Relaxed point defects in PbBa2O4 (I4/mmm)

Each is one defect in a periodic cell, named by the atoms that it adds and removes. Nearby atoms may have rearranged, and its site needn't be the most stable one. Unless it was free, the lattice is the bulk crystal's, which may come from another functional.

One O vacancy (Ba14O27Pb7, charge +2), loosely relaxed in r2SCAN:
48
Lattice="2.1643 6.493 -6.6343 2.1643 6.493 6.6343 8.6573 -4.3287 0" pbc="T T T"
O 6.495 4.329 -6.584
Ba 4.414 4.152 -4.726
Ba 8.573 4.511 -4.728
O 6.345 2.048 -4.502
O 6.636 6.606 -4.503
O 8.796 4.253 -2.197
O 4.182 4.403 -2.197
O 8.758 -0.137 -2.137
O 4.238 8.812 -2.135
Ba 10.801 6.45 -1.953
Ba 6.516 2.145 -1.925
Ba 2.185 2.21 -1.95
Ba 6.472 6.514 -1.925
Ba 10.818 2.164 -1.822
O 6.476 -0.007 -0.183
O 6.492 4.329 -0.162
O 6.508 8.667 -0.172
O 8.678 2.149 -0.066
O 4.316 2.172 -0.121
Pb 4.337 4.343 -0.051
Pb 8.648 4.316 -0.05
O 4.309 6.51 -0.074
O 8.667 6.487 -0.122
Pb 4.286 0.017 0.002
Pb 8.644 -0.031 -0.001
Pb 8.698 8.641 0.004
Pb 4.339 8.69 0.001
O 10.83 4.292 0.055
O 2.155 4.368 0.061
O 8.683 -2.251 0.302
O 4.302 10.91 0.316
O 2.067 -0.019 0.382
O 10.917 8.677 0.387
Ba 6.527 2.17 1.892
Ba 2.314 2.301 1.919
Ba 10.67 6.357 1.92
Ba 2.169 6.496 1.872
Ba 6.458 6.49 1.893
O 8.527 0.056 2.128
O 4.385 4.282 2.106
O 8.599 4.376 2.105
O 4.445 8.589 2.131
O 10.812 2.162 4.42
O 6.724 2.254 4.512
O 6.253 6.406 4.512
Ba 4.387 4.329 4.69
Ba 8.599 4.325 4.689
Pb 10.82 2.164 6.496

One O vacancy (Ba14O27Pb7, charge +1, atomic moments summing to 0.8 μB), loosely relaxed in r2SCAN:
48
Lattice="2.1643 6.493 -6.6343 2.1643 6.493 6.6343 8.6573 -4.3287 0" pbc="T T T"
O 6.494 4.329 -6.529
Ba 4.377 4.129 -4.733
Ba 8.611 4.533 -4.733
O 6.273 2.015 -4.481
O 6.714 6.633 -4.48
O 8.802 0.011 -2.184
O 8.766 4.211 -2.208
O 4.217 4.43 -2.207
O 4.198 8.667 -2.183
Ba 2.144 2.18 -1.927
Ba 6.519 2.152 -1.932
Ba 6.464 6.509 -1.931
Ba 10.841 6.479 -1.929
Ba 10.819 2.167 -1.831
O 6.488 0.004 -0.19
O 6.496 8.659 -0.183
O 4.315 2.182 -0.137
O 6.491 4.328 -0.136
O 8.665 6.476 -0.149
Pb 4.315 0.016 0.003
Pb 8.656 0.011 -0.011
O 8.677 2.167 -0.017
Pb 4.339 4.339 -0.046
Pb 8.645 4.319 -0.047
O 4.309 6.492 -0.031
Pb 4.327 8.649 -0.009
Pb 8.668 8.643 0.002
O 10.813 4.277 0.058
O 2.171 4.386 0.064
O 8.686 -2.142 0.157
O 4.299 10.801 0.173
O 2.164 -0.014 0.333
O 10.819 8.67 0.329
Ba 6.52 2.191 1.913
Ba 2.307 2.304 1.904
Ba 10.671 6.356 1.907
Ba 2.169 6.497 1.923
Ba 6.46 6.465 1.913
O 4.362 4.27 2.127
O 8.62 4.393 2.125
O 8.565 0.083 2.155
O 4.412 8.564 2.157
O 10.818 2.159 4.49
O 6.688 2.274 4.492
O 6.298 6.391 4.493
Ba 8.607 4.292 4.713
Ba 4.376 4.369 4.714
Pb 2.164 6.493 6.609

One Ba vacancy (Ba13O28Pb7, charge -2), loosely relaxed in r2SCAN:
48
Lattice="2.1643 6.493 -6.6343 2.1643 6.493 6.6343 8.6573 -4.3287 0" pbc="T T T"
Ba 8.737 4.231 -4.671
Ba 4.245 4.422 -4.672
O 10.821 2.169 -4.626
O 6.725 2.261 -4.459
O 6.251 6.397 -4.458
O 4.412 4.008 -2.157
O 8.575 4.657 -2.158
O 4.553 8.832 -2.15
O 8.421 -0.17 -2.149
Ba 6.487 2.14 -1.913
Ba 2.187 2.192 -1.928
Ba 6.496 6.518 -1.913
Ba 10.8 6.468 -1.928
O 2.18 0.012 -0.171
O 10.804 8.65 -0.171
O 8.648 -2.162 -0.019
Pb 4.337 -0.007 0.032
Pb 8.682 0.025 -0.041
O 8.549 2.168 -0.011
Pb 4.302 4.334 -0.048
O 6.492 4.332 -0.037
Pb 8.68 4.324 -0.049
O 4.43 6.491 -0.008
Pb 4.3 8.634 -0.041
Pb 8.646 8.665 0.032
O 4.337 10.82 -0.013
O 2.171 4.186 0.067
O 10.811 4.469 0.067
O 6.485 -0.041 0.213
O 4.345 2.145 0.17
O 8.646 6.513 0.173
O 6.496 8.691 0.208
Ba 10.817 2.163 1.781
Ba 2.082 2.071 1.949
Ba 6.515 2.212 1.916
Ba 6.472 6.447 1.915
Ba 10.904 6.591 1.95
O 8.736 0.008 2.136
O 8.571 4.217 2.134
O 4.416 4.44 2.132
O 4.241 8.647 2.138
O 2.165 6.493 4.39
O 6.321 2.076 4.497
O 6.662 6.584 4.496
Ba 4.312 4.293 4.705
Ba 8.667 4.364 4.704
Pb 10.82 2.164 6.529
O 6.487 4.329 6.551

One Pb vacancy (Ba14O28Pb6, charge -4), loosely relaxed in r2SCAN:
48
Lattice="2.1643 6.493 -6.6343 2.1643 6.493 6.6343 8.6573 -4.3287 0" pbc="T T T"
Ba 8.844 4.126 -4.764
Ba 4.142 4.532 -4.763
O 6.527 2.107 -4.451
O 6.45 6.549 -4.451
O 2.17 6.487 -4.181
O 8.632 0.025 -2.183
O 8.593 4.258 -2.155
O 4.406 4.42 -2.152
O 4.337 8.618 -2.181
Ba 1.959 1.931 -1.863
Ba 6.47 2.162 -1.931
Ba 6.517 6.489 -1.932
Ba 11.027 6.723 -1.861
Ba 2.173 6.493 -1.793
O 8.634 -2.096 0.005
O 2.243 -0.013 -0.006
Pb 4.333 -0.016 -0.003
O 6.461 0.005 0.011
Pb 8.642 -0.015 -0.005
O 8.597 2.145 -0.017
O 4.37 2.182 0.019
O 2.179 4.278 -0.001
Pb 4.328 4.31 0.004
O 6.496 4.328 -0.014
Pb 8.663 4.346 0.001
O 10.811 4.377 0.013
O 4.393 6.512 0.004
O 8.624 6.475 0.023
O 6.529 8.649 -0.017
Pb 4.349 8.672 -0.001
Pb 8.657 8.673 -0.005
O 10.748 8.669 0.002
O 4.355 10.752 -0.006
Ba 10.816 2.16 1.79
Ba 1.944 1.913 1.856
Ba 6.484 2.165 1.931
Ba 6.511 6.494 1.931
Ba 11.053 6.743 1.858
O 8.643 0.043 2.175
O 8.564 4.215 2.154
O 4.423 4.427 2.157
O 4.367 8.63 2.178
O 2.167 6.501 4.179
O 6.545 2.048 4.447
O 6.462 6.613 4.447
Ba 8.872 4.102 4.762
Ba 4.12 4.548 4.762
O 6.493 4.328 6.601

One interstitial O atom (Ba14O29Pb7, charge -2), loosely relaxed in r2SCAN:
50
Lattice="2.1643 6.493 -6.6343 2.1643 6.493 6.6343 8.6573 -4.3287 0" pbc="T T T"
O 6.439 4.326 -6.603
Ba 4.369 4.282 -4.725
Ba 8.72 4.331 -4.748
O 6.382 2.147 -4.521
O 10.879 2.402 -4.476
O 6.496 6.495 -4.492
O 4.193 4.424 -2.191
O 8.658 0.579 -2.053
O 8.727 4.223 -2.137
O 4.26 8.752 -2.137
Ba 2.125 2.178 -2.001
Ba 6.472 2.14 -1.945
Ba 10.814 2.21 -1.894
Ba 10.828 6.445 -1.893
Ba 6.487 6.492 -1.941
O 6.454 4.315 -0.305
O 6.533 8.668 -0.308
O 8.655 -2.166 -0.135
O 2.163 0.006 -0.03
Pb 4.33 0 -0.015
O 6.497 -0.005 -0.037
Pb 8.663 0.035 0.016
O 4.387 2.166 0.025
O 2.157 4.236 0.014
Pb 4.306 4.331 -0.042
Pb 8.619 4.308 0.017
O 4.325 6.504 -0.022
O 8.659 6.481 -0.044
Pb 4.368 8.678 0.019
Pb 8.683 8.653 -0.044
O 10.832 8.745 0.012
Pb 4.325 12.949 0.016
O 10.823 4.328 0.076
O 8.709 2.176 0.372
O 4.28 10.807 0.37
Ba 2.105 2.158 1.885
Ba 6.454 2.215 1.908
Ba 6.495 6.492 1.879
Ba 10.738 6.419 2.033
Ba 2.243 6.566 2.035
O 4.439 4.335 2.115
O 8.146 4.419 2.085
O 4.853 8.577 2.089
O 8.597 -0.242 2.158
O 10.825 4.326 3.338
O 6.635 2.091 4.441
O 6.489 6.495 4.472
Ba 8.698 4.313 4.628
O 2.164 5.908 4.582
Ba 4.356 4.348 4.691

One interstitial O atom (Ba14O29Pb7, charge -1, atomic moments summing to 0.8 μB), loosely relaxed in r2SCAN:
50
Lattice="2.1643 6.493 -6.6343 2.1643 6.493 6.6343 8.6573 -4.3287 0" pbc="T T T"
Ba 4.412 4.303 -4.726
Ba 8.681 4.331 -4.734
O 6.505 2.242 -4.517
O 10.819 2.379 -4.499
O 6.449 6.325 -4.479
O 4.219 4.194 -2.183
O 8.598 0.468 -2.078
O 8.689 4.246 -2.124
O 4.373 8.849 -2.145
Ba 2.253 2.146 -1.917
Ba 6.478 2.177 -1.925
Ba 10.747 2.192 -1.909
Ba 6.535 6.518 -1.926
Ba 10.826 6.455 -1.916
O 8.679 -2.168 -0.2
O 6.465 4.337 -0.199
O 4.317 6.498 -0.227
O 10.825 8.722 -0.082
O 2.17 -0.029 -0.02
Pb 4.339 -0.002 0.004
O 6.497 0 0.02
Pb 8.66 0.026 0.01
O 2.163 4.283 0.022
Pb 4.321 4.335 -0.037
Pb 8.637 4.325 0.039
O 10.812 4.349 -0.012
O 8.67 6.5 -0.013
Pb 4.319 8.664 0.007
O 6.497 8.677 -0.014
Pb 8.668 8.667 -0.041
Pb 4.332 12.95 -0.009
O 4.345 2.162 0.193
O 8.71 2.183 0.299
O 4.311 10.794 0.379
Ba 2.083 2.152 1.902
Ba 6.485 2.23 1.914
Ba 6.475 6.491 1.9
Ba 2.279 6.461 1.985
Ba 10.745 6.564 1.967
O 8.63 -0.22 2.146
O 8.256 4.437 2.134
O 4.422 4.465 2.118
O 4.459 8.345 2.128
O 11.021 4.368 3.218
O 6.44 2.064 4.449
O 6.546 6.626 4.494
O 2.14 5.984 4.555
Ba 4.304 4.302 4.704
Ba 8.74 4.364 4.653
O 6.507 4.329 6.495

One interstitial Ba atom (Ba15O28Pb7, charge +2), loosely relaxed in r2SCAN:
50
Lattice="2.1643 6.493 -6.6343 2.1643 6.493 6.6343 8.6573 -4.3287 0" pbc="T T T"
Ba 4.299 4.341 -4.714
Ba 8.669 4.406 -4.668
O 10.74 2.452 -4.602
O 6.475 2.2 -4.496
O 6.483 6.488 -4.407
O 8.66 0.265 -2.282
O 4.441 4.292 -2.14
O 8.908 4.279 -2.062
O 4.082 8.715 -2.062
Ba 6.609 2.181 -1.895
Ba 10.83 2.202 -1.942
Ba 6.497 6.492 -1.868
Ba 10.812 6.461 -1.941
Ba 2.74 2.14 -1.835
O 8.654 -2.164 -0.695
Pb 8.654 -0.093 -0.141
O 2.21 4.118 -0.09
O 6.572 4.374 -0.055
O 6.415 8.607 -0.054
O 10.776 8.863 -0.094
O 6.501 -0.106 0.037
O 2.157 0.107 0.027
Pb 4.428 4.326 -0.005
O 4.254 6.483 0.004
O 8.728 6.502 0.012
Pb 8.558 8.659 -0.003
Pb 4.33 -0.002 0.116
O 4.548 2.149 0.059
O 8.719 2.098 0.056
Pb 8.719 4.314 0.085
Pb 4.269 8.672 0.085
O 8.434 10.834 0.056
O 4.276 10.889 0.065
O 10.823 4.335 0.561
Ba 2.137 5.903 1.779
Ba 10.85 7.084 1.776
Ba 6.525 2.159 1.917
Ba 6.493 6.494 1.919
O 8.742 -0.291 2.034
Ba 2.157 2.087 1.969
O 4.356 4.294 2.136
O 8.421 4.289 2.229
O 4.569 8.676 2.229
Ba 10.823 4.33 3.269
O 2.165 6.228 4.352
O 6.382 2.2 4.493
O 6.501 6.495 4.563
Ba 4.21 4.305 4.739
Ba 8.083 4.347 4.798
Pb 10.825 2.257 6.491

One interstitial Pb atom (Ba14O28Pb8, charge +4), loosely relaxed in r2SCAN:
50
Lattice="2.1643 6.493 -6.6343 2.1643 6.493 6.6343 8.6573 -4.3287 0" pbc="T T T"
Ba 8.606 4.315 -4.682
Ba 4.308 4.532 -4.679
O 10.72 2.385 -4.607
O 6.637 2.19 -4.485
O 6.497 6.495 -4.433
O 8.542 -0.067 -2.408
O 8.584 4.363 -2.119
O 4.414 8.621 -2.116
O 4.643 4.299 -2.043
Ba 10.757 6.429 -1.981
Ba 2.235 6.556 -1.986
Ba 2.837 2.187 -1.862
Ba 6.632 2.169 -1.917
Ba 6.488 6.494 -1.88
O 8.648 -2.166 -0.761
O 2.197 4.23 -0.251
O 10.789 8.752 -0.252
O 10.823 4.332 -0.167
Pb 8.665 -0.102 -0.123
O 8.709 2.085 -0.105
O 4.288 10.899 -0.103
O 6.522 -0.159 0.006
O 2.136 0.167 0.004
Pb 8.712 4.301 0.016
Pb 4.277 8.683 0.018
Pb 4.328 0 0.1
O 4.577 2.152 0.092
Pb 4.475 4.332 0.072
O 4.37 6.511 0.097
O 8.612 6.473 0.092
Pb 8.512 8.657 0.072
O 8.408 10.835 0.09
O 6.654 4.261 0.486
O 6.335 8.72 0.495
Ba 2.14 6.121 1.668
Ba 10.85 6.86 1.665
O 8.755 -0.225 2.028
Ba 6.515 1.973 1.952
Ba 2.214 2.17 1.958
Ba 6.49 6.489 1.973
O 4.188 4.296 2.15
O 9.118 4.175 2.355
O 3.873 8.804 2.353
Pb 10.826 4.328 3.621
O 2.278 6.558 4.23
O 6.175 2.187 4.594
O 6.494 6.494 4.572
Ba 4.201 4.327 4.716
Ba 7.983 4.307 4.775
Pb 10.815 2.263 6.514

One interstitial Pb atom (Ba14O28Pb8, charge +2), relaxed in r2SCAN:
50
Lattice="2.1643 6.493 -6.6343 2.1643 6.493 6.6343 8.6573 -4.3287 0" pbc="T T T"
Ba 4.297 4.343 -4.715
Ba 8.651 4.387 -4.656
O 10.738 2.459 -4.62
O 6.485 2.206 -4.492
O 6.491 6.496 -4.404
O 8.64 0.201 -2.316
O 4.458 4.309 -2.133
O 8.928 4.291 -2.052
O 4.067 8.696 -2.052
Ba 2.184 6.517 -1.961
Ba 10.807 6.468 -1.958
Ba 6.597 2.166 -1.89
Ba 2.706 2.142 -1.837
Ba 6.494 6.495 -1.85
O 8.659 -2.165 -0.786
Pb 8.659 -0.107 -0.159
O 2.21 4.135 -0.105
O 10.777 8.85 -0.107
O 6.505 -0.116 0.044
O 2.154 0.113 0.038
O 8.712 2.088 0.01
Pb 4.428 4.324 0.004
O 6.583 4.371 -0.01
O 4.267 6.487 0.02
O 8.722 6.5 0.016
O 6.404 8.611 0.004
Pb 8.559 8.662 0.003
O 4.279 10.896 0.01
Pb 4.33 -0.001 0.11
O 4.553 2.15 0.065
Pb 8.732 4.308 0.094
Pb 4.254 8.677 0.095
O 8.435 10.837 0.063
O 10.822 4.327 0.629
Ba 2.132 5.953 1.766
Ba 10.857 7.027 1.764
Ba 6.532 2.142 1.919
Ba 6.494 6.487 1.929
O 8.737 -0.3 2.017
Ba 2.174 2.104 1.975
O 4.337 4.285 2.143
O 8.495 4.267 2.252
O 4.485 8.72 2.255
Pb 10.824 4.327 3.287
O 2.176 6.289 4.318
O 6.353 2.195 4.501
O 6.498 6.497 4.561
Ba 4.233 4.323 4.743
Ba 8.116 4.352 4.796
Pb 10.822 2.27 6.474

One interstitial Pb atom (Ba14O28Pb8, charge +3, atomic moments summing to 0.9 μB), relaxed in r2SCAN:
50
Lattice="2.1643 6.493 -6.6343 2.1643 6.493 6.6343 8.6573 -4.3287 0" pbc="T T T"
Ba 8.616 4.326 -4.68
Ba 4.298 4.476 -4.696
O 10.735 2.386 -4.602
O 6.625 2.197 -4.476
O 6.49 6.49 -4.423
O 8.603 0.072 -2.342
O 4.587 4.305 -2.073
O 8.589 4.347 -2.112
O 4.407 8.639 -2.109
Ba 10.781 6.449 -1.967
Ba 2.203 6.537 -1.964
Ba 2.81 2.183 -1.854
Ba 6.622 2.18 -1.908
Ba 6.493 6.496 -1.869
O 8.648 -2.166 -0.71
O 2.206 4.218 -0.204
O 10.778 8.762 -0.204
Pb 8.659 -0.096 -0.127
O 8.696 2.09 -0.059
O 10.823 4.331 -0.13
O 4.293 10.895 -0.059
O 6.507 -0.144 0.021
O 2.15 0.153 0.016
Pb 8.705 4.305 0.03
Pb 4.283 8.68 0.03
Pb 4.329 0 0.101
O 4.56 2.151 0.094
Pb 4.452 4.331 0.059
O 4.348 6.499 0.073
O 8.637 6.484 0.073
Pb 8.534 8.654 0.061
O 8.426 10.835 0.085
O 6.608 4.295 0.371
O 6.379 8.687 0.388
Ba 2.129 6.093 1.7
Ba 10.856 6.889 1.701
Ba 6.528 2.017 1.942
O 8.747 -0.229 2.031
Ba 2.21 2.167 1.956
Ba 6.492 6.491 1.956
O 4.204 4.296 2.157
O 8.936 4.193 2.272
O 4.051 8.784 2.27
Pb 10.823 4.325 3.547
O 2.215 6.419 4.293
O 6.233 2.189 4.565
O 6.496 6.494 4.56
Ba 4.203 4.312 4.727
Ba 8.025 4.316 4.786
Pb 10.821 2.259 6.509

O in place of one Ba atom (Ba13O29Pb7, charge +2), loosely relaxed in r2SCAN:
49
Lattice="2.1643 6.493 -6.6343 2.1643 6.493 6.6343 8.6573 -4.3287 0" pbc="T T T"
Ba 8.589 4.395 -4.87
Ba 4.396 4.228 -4.699
O 6.5 2.036 -4.555
O 6.554 6.4 -4.477
O 10.437 2.468 -3.668
O 10.387 3.253 -2.58
O 9.093 3.711 -2.306
O 4.414 4.018 -2.164
O 8.561 -0.29 -2.088
O 4.464 9.019 -2.079
Ba 10.908 6.494 -1.954
Ba 6.461 2.034 -1.915
Ba 2.205 2.216 -1.935
Ba 6.382 6.583 -1.918
O 6.626 4.288 -0.376
O 8.645 6.403 -0.323
O 6.489 -0.028 -0.054
Pb 4.335 4.336 -0.093
Pb 4.297 -0.004 0.016
Pb 8.703 0.003 -0.016
O 4.452 6.495 -0.03
Pb 8.66 8.597 -0.048
Pb 4.307 8.673 -0.005
O 6.498 8.676 -0.012
O 8.655 10.799 -0.003
O 4.328 2.137 0.111
Pb 8.682 4.298 0.13
O 10.794 4.489 0.117
O 10.865 8.639 0.062
O 8.645 -2.295 0.16
O 2.108 -0.014 0.204
O 8.577 2.164 0.183
O 2.178 4.158 0.18
O 4.325 10.931 0.366
Ba 2.273 6.455 1.766
Ba 6.448 2.145 1.903
Ba 6.466 6.484 1.903
Ba 2.155 2.168 1.966
O 4.543 4.365 2.044
Ba 10.771 6.522 2.003
O 8.561 -0.113 2.114
O 4.34 8.581 2.116
O 8.527 4.533 2.217
O 2.186 6.349 4.331
O 6.526 2.202 4.473
O 6.382 6.519 4.515
Ba 4.4 4.337 4.669
Ba 8.629 4.321 4.71
Pb 2.18 6.459 6.416

O in place of one Ba atom (Ba13O29Pb7, charge -2), loosely relaxed in r2SCAN:
49
Lattice="2.1643 6.493 -6.6343 2.1643 6.493 6.6343 8.6573 -4.3287 0" pbc="T T T"
Ba 4.324 4.333 -4.65
Ba 8.669 4.276 -4.617
O 2.216 6.16 -4.529
O 6.69 2.295 -4.426
O 6.281 6.356 -4.436
O 10.754 2.997 -3.633
O 8.466 -0.319 -2.103
O 4.401 3.954 -2.118
O 8.549 4.788 -2.1
O 4.597 8.919 -2.086
Ba 6.446 2.121 -1.871
Ba 2.173 2.192 -1.908
Ba 10.798 6.407 -1.929
Ba 6.491 6.527 -1.873
O 2.169 0.017 -0.126
O 8.521 2.155 -0.06
O 10.824 8.601 -0.113
Pb 8.674 -0.006 -0.007
Pb 4.301 4.314 -0.013
O 6.487 4.33 0.006
Pb 8.669 4.314 -0.025
O 4.428 6.479 0.018
Pb 4.31 8.633 -0.003
O 8.618 -2.221 0.139
Pb 4.332 -0.017 0.052
O 2.16 4.128 0.128
O 10.816 4.481 0.117
Pb 8.658 8.639 0.063
O 4.363 10.836 0.092
O 6.488 -0.053 0.196
O 4.387 2.128 0.197
O 6.503 8.65 0.227
O 8.648 6.498 0.284
Ba 10.801 2.154 1.798
Ba 6.546 2.194 1.929
Ba 6.444 6.421 1.932
Ba 2.099 2.055 2.021
Ba 10.876 6.532 1.989
O 8.704 0.132 2.15
O 8.585 4.169 2.157
O 4.397 4.426 2.161
O 4.266 8.619 2.164
O 2.177 6.519 4.379
O 6.346 2.043 4.535
O 6.654 6.561 4.52
Ba 4.34 4.283 4.726
Ba 8.659 4.33 4.734
O 6.47 4.311 6.547
Pb 2.166 6.477 6.504

O in place of one Ba atom (Ba13O29Pb7, charge +1, atomic moments summing to 0.9 μB), loosely relaxed in r2SCAN:
49
Lattice="2.1643 6.493 -6.6343 2.1643 6.493 6.6343 8.6573 -4.3287 0" pbc="T T T"
Ba 8.599 4.401 -4.874
Ba 4.41 4.22 -4.699
O 6.505 2.016 -4.548
O 6.549 6.391 -4.467
O 10.418 2.426 -3.656
O 10.352 3.188 -2.557
O 9.061 3.683 -2.317
O 4.401 3.999 -2.171
O 8.577 -0.292 -2.089
O 4.469 9.044 -2.088
Ba 10.9 6.483 -1.967
Ba 6.457 2.046 -1.917
Ba 2.216 2.231 -1.933
Ba 6.396 6.598 -1.921
O 6.621 4.298 -0.377
O 8.643 6.407 -0.356
O 6.486 -0.019 -0.067
Pb 4.344 4.329 -0.093
O 4.447 6.496 -0.053
Pb 4.301 -0.001 0.016
Pb 8.701 0.009 -0.012
Pb 8.662 8.597 -0.049
Pb 4.309 8.677 -0.014
O 6.502 8.678 0
O 8.665 10.798 -0.011
O 4.326 2.139 0.128
Pb 8.684 4.301 0.124
O 10.798 4.502 0.112
O 10.867 8.642 0.056
O 8.65 -2.296 0.159
O 2.109 -0.024 0.224
O 8.585 2.169 0.22
O 2.183 4.173 0.188
O 4.327 10.932 0.373
Ba 2.287 6.465 1.756
Ba 6.445 2.14 1.904
Ba 6.461 6.496 1.909
Ba 2.155 2.177 1.961
Ba 10.773 6.524 2.01
O 8.543 -0.137 2.122
O 4.544 4.381 2.053
O 4.339 8.573 2.118
O 8.527 4.565 2.213
O 2.188 6.334 4.33
O 6.527 2.22 4.464
O 6.36 6.528 4.509
Ba 4.423 4.323 4.664
Ba 8.63 4.342 4.709
Pb 2.184 6.464 6.417

O in place of one Ba atom (Ba13O29Pb7, charge -1, atomic moments summing to 0.8 μB), loosely relaxed in r2SCAN:
49
Lattice="2.1643 6.493 -6.6343 2.1643 6.493 6.6343 8.6573 -4.3287 0" pbc="T T T"
Ba 4.373 4.284 -4.664
Ba 8.608 4.353 -4.659
O 6.586 2.293 -4.444
O 6.405 6.351 -4.447
O 2.186 6.17 -4.254
O 10.775 2.862 -3.359
O 8.505 -0.379 -2.106
O 4.423 3.976 -2.134
O 8.548 4.701 -2.131
O 4.51 8.993 -2.104
Ba 6.458 2.126 -1.88
Ba 2.189 2.193 -1.931
Ba 10.79 6.424 -1.936
Ba 6.51 6.517 -1.885
O 8.54 2.145 -0.071
Pb 8.674 4.298 -0.051
Pb 4.325 -0.008 0.04
Pb 8.679 -0.013 -0.03
Pb 4.304 4.335 -0.045
O 6.49 4.324 0.005
O 4.432 6.49 -0.033
Pb 4.302 8.647 -0.03
Pb 8.663 8.64 0.044
O 10.86 8.619 0.048
O 6.487 -0.053 0.082
O 2.127 0.013 0.052
O 2.161 4.156 0.085
O 10.819 4.467 0.073
O 6.499 8.672 0.096
O 4.361 2.129 0.183
O 8.634 6.504 0.21
O 4.351 10.899 0.195
O 8.634 -2.271 0.258
Ba 10.813 2.156 1.759
Ba 6.549 2.171 1.911
Ba 6.435 6.457 1.914
Ba 2.175 2.179 1.987
Ba 10.81 6.438 1.978
O 8.679 0.085 2.125
O 8.618 4.208 2.136
O 4.36 4.402 2.138
O 4.304 8.604 2.129
O 2.175 6.513 4.365
O 6.477 2.079 4.518
O 6.508 6.557 4.513
Ba 4.332 4.338 4.725
Ba 8.651 4.297 4.726
O 6.486 4.316 6.548
Pb 2.163 6.485 6.485

O in place of one Pb atom (Ba14O29Pb6, charge +2, atomic moments summing to 1.7 μB), loosely relaxed in r2SCAN:
49
Lattice="2.1643 6.493 -6.6343 2.1643 6.493 6.6343 8.6573 -4.3287 0" pbc="T T T"
O 10.963 2.595 -5.986
Ba 4.32 4.348 -4.781
Ba 8.562 4.339 -4.727
O 10.929 2.499 -4.603
O 6.486 2.203 -4.473
O 6.537 6.546 -4.515
O 4.347 4.448 -2.171
O 8.604 4.375 -2.17
O 4.324 8.631 -2.159
O 8.66 -0.379 -2.094
Ba 2.126 2.089 -1.916
Ba 6.446 2.233 -1.93
Ba 6.539 6.503 -1.929
Ba 2.261 6.558 -1.894
Ba 10.855 6.559 -1.879
O 8.69 2.141 -0.213
O 6.495 -0.093 -0.098
O 4.363 2.169 -0.071
O 2.152 4.295 -0.058
O 2.153 0.029 -0.009
Pb 4.361 0.001 -0.012
Pb 8.651 0.036 -0.035
Pb 4.332 4.339 -0.024
O 6.485 4.332 0.035
Pb 8.653 4.327 -0.025
O 10.822 4.279 -0.045
O 4.299 6.528 0.035
Pb 8.659 8.646 0.002
O 10.796 8.606 0.03
Pb 4.34 8.667 -0.026
O 6.512 8.655 -0.011
O 8.64 6.472 0.087
O 4.284 10.806 0.112
O 8.698 -2.558 0.241
Ba 10.786 2.172 1.821
Ba 6.492 2.178 1.927
Ba 2.339 2.251 1.927
Ba 6.496 6.476 1.919
Ba 10.802 6.474 1.863
O 8.639 -0.014 2.065
O 8.678 4.165 2.12
O 4.284 4.313 2.127
O 4.351 8.758 2.121
O 10.773 2.091 4.308
O 6.552 2.106 4.487
O 6.288 6.489 4.504
Ba 8.722 4.141 4.737
Ba 4.24 4.419 4.762
O 6.444 4.338 6.621

O in place of one Pb atom (Ba14O29Pb6, charge -2), loosely relaxed in r2SCAN:
49
Lattice="2.1643 6.493 -6.6343 2.1643 6.493 6.6343 8.6573 -4.3287 0" pbc="T T T"
O 6.624 4.289 -6.38
O 10.161 1.941 -5.737
Ba 4.216 4.242 -4.807
Ba 8.772 4.592 -4.688
O 10.264 2.309 -4.35
O 4.222 8.322 -2.271
O 8.68 0.05 -2.231
O 8.459 4.28 -2.162
O 4.434 4.566 -2.223
Ba 6.543 2.181 -1.972
Ba 6.455 6.445 -1.972
Ba 1.93 1.874 -1.86
Ba 2.177 6.461 -1.891
Ba 11.091 6.767 -1.886
O 4.313 2.172 -0.287
O 6.549 8.648 -0.311
O 6.472 0.071 -0.179
O 10.812 4.246 -0.088
Pb 4.337 4.287 -0.054
O 2.196 4.375 -0.09
O 8.835 6.53 -0.109
Pb 4.352 8.571 -0.096
O 4.376 10.616 -0.113
Pb 4.346 -0.011 0
Pb 8.669 0.035 -0.044
O 8.627 2.177 -0.039
Pb 8.672 4.364 -0.044
Pb 8.641 8.669 0.022
O 8.693 -2.021 0.059
O 6.505 4.334 0.088
O 4.418 6.457 0.128
O 2.279 -0.065 0.247
O 11.024 8.862 0.317
Ba 2.142 2.123 1.825
Ba 10.812 2.151 1.79
Ba 10.904 6.365 1.87
Ba 6.524 2.213 1.972
Ba 6.519 6.469 1.954
O 4.274 4.132 2.117
O 8.722 4.42 2.115
O 8.367 8.507 2.131
O 4.398 8.662 2.131
O 8.61 0.14 2.167
O 4.639 0.241 2.167
O 2.198 6.488 4.217
O 6.27 6.326 4.468
O 6.983 2.264 4.585
Ba 4.149 4.58 4.74
Ba 8.917 4.197 4.771

O in place of one Pb atom (Ba14O29Pb6, charge -4), loosely relaxed in r2SCAN:
49
Lattice="2.1643 6.493 -6.6343 2.1643 6.493 6.6343 8.6573 -4.3287 0" pbc="T T T"
Ba 4.374 4.208 -4.822
Ba 8.64 4.345 -4.817
O 6.389 2.064 -4.545
O 6.663 6.412 -4.503
O 10.359 2.623 -4.238
O 2.757 5.939 -4.082
O 4.365 8.749 -2.288
O 8.697 0.215 -2.204
O 4.593 4.184 -2.153
O 8.436 4.118 -2.15
Ba 6.485 2.143 -1.989
Ba 6.45 6.403 -1.994
Ba 1.945 1.907 -1.912
Ba 11.113 6.741 -1.919
Ba 10.676 2.203 -1.772
O 8.633 6.489 -0.353
O 6.438 0.021 -0.18
O 4.348 6.5 -0.229
O 8.604 -2.061 -0.106
Pb 4.305 -0.01 -0.064
O 10.818 4.405 -0.109
O 6.542 8.58 -0.149
Pb 8.679 8.643 -0.118
Pb 4.356 8.658 -0.111
O 2.238 -0.059 -0.022
Pb 8.632 0.003 -0.03
O 2.168 4.292 -0.044
Pb 4.32 4.287 -0.024
Pb 8.654 4.385 -0.016
O 10.744 8.66 -0.013
O 4.42 10.724 -0.01
O 6.493 4.309 0.148
O 4.275 2.167 0.171
O 8.621 2.174 0.168
Ba 1.83 1.856 1.801
Ba 2.264 6.53 1.761
Ba 11.099 6.742 1.821
Ba 6.449 2.09 1.885
Ba 6.513 6.509 1.883
O 8.473 -0.043 2.146
O 4.32 4.595 2.107
O 8.753 4.584 2.107
O 4.381 8.51 2.091
O 10.781 2.211 4.142
O 6.604 2.317 4.349
O 6.384 6.65 4.399
Ba 8.836 4.12 4.695
Ba 4.176 4.495 4.708
O 6.481 4.321 6.583
